Relaxed structures: R-3m PtCoO2(11-20) on Fm-3m TaC(100)

2 cells of PtCoO2(11-20) on 6 of TaC(100), with [1-10-1] along [011]; the film is strained by +4.3% and −1.5% in the plane and −0.8% along its normal. The learned potential PET-MAD placed the film on the substrate, for up to three pairs of terminations. DFT then relaxed up to 6 Å on each side of the interface, with the rest of the substrate held and the rest of the film rigid, and the same atoms of each slab alone.

The strained slab of R-3m PtCoO2(11-20) alone (18 Co, 36 O and 18 Pt atoms), relaxed in r2SCAN+rVV10:
72
Lattice="-6.3008 0 0 -3.1504 -9.4512 0 0 0 25.6" pbc="T T F"
O -2.826 -8.446 7.265
O -6.622 -7.31 7.265
Co -7.087 -5.515 7.322
O -1.251 -3.72 7.265
O -5.046 -2.585 7.265
Co -5.511 -0.79 7.322
Pt -4.724 -7.878 7.442
Pt -3.149 -3.153 7.442
Co -7.874 -7.878 8.562
O -8.299 -6.038 8.62
Pt -3.936 -5.515 8.595
O -5.874 -4.992 8.62
Co -6.299 -3.152 8.562
O -6.724 -1.313 8.62
Pt -2.361 -0.79 8.595
O -4.299 -0.267 8.62
O -9.073 -8.387 10.03
O -6.676 -7.369 10.03
Co -7.086 -5.515 10.021
O -7.497 -3.661 10.03
O -5.101 -2.644 10.03
Co -5.511 -0.79 10.021
Pt -4.724 -7.878 10.097
Pt -3.149 -3.152 10.097
Co -7.874 -7.878 11.402
O -8.285 -6.021 11.408
Pt -3.936 -5.514 11.404
O -5.888 -5.009 11.408
Co -6.299 -3.152 11.402
O -6.71 -1.296 11.408
Pt -2.361 -0.789 11.404
O -4.313 -0.283 11.408
O -9.065 -8.373 12.804
Pt -4.724 -7.877 12.805
O -6.684 -7.383 12.804
Co -7.086 -5.516 12.804
O -7.49 -3.648 12.804
Pt -3.149 -3.151 12.805
O -5.109 -2.658 12.804
Co -5.511 -0.79 12.804
Co -7.874 -7.878 14.193
O -8.277 -6.021 14.187
Pt -3.937 -5.516 14.168
O -5.896 -5.009 14.188
Co -6.299 -3.153 14.193
O -6.702 -1.296 14.187
Pt -2.362 -0.79 14.168
O -4.321 -0.284 14.188
Pt -4.725 -7.88 15.507
Pt -3.15 -3.155 15.507
O -9.068 -8.385 15.569
O -6.682 -7.372 15.57
Co -7.086 -5.516 15.572
O -7.492 -3.66 15.569
O -5.107 -2.646 15.57
Co -5.511 -0.79 15.572
Co -7.874 -7.879 17.028
O -8.308 -6.047 16.971
Pt -3.936 -5.515 16.992
O -5.867 -4.984 16.974
Co -6.299 -3.153 17.028
O -6.733 -1.321 16.971
Pt -2.361 -0.79 16.992
O -4.292 -0.258 16.974
Pt -4.723 -7.876 18.132
Pt -3.148 -3.151 18.132
O -2.843 -8.453 18.305
O -6.604 -7.299 18.302
Co -7.089 -5.513 18.254
O -1.268 -3.727 18.305
O -5.028 -2.574 18.302
Co -5.514 -0.788 18.254
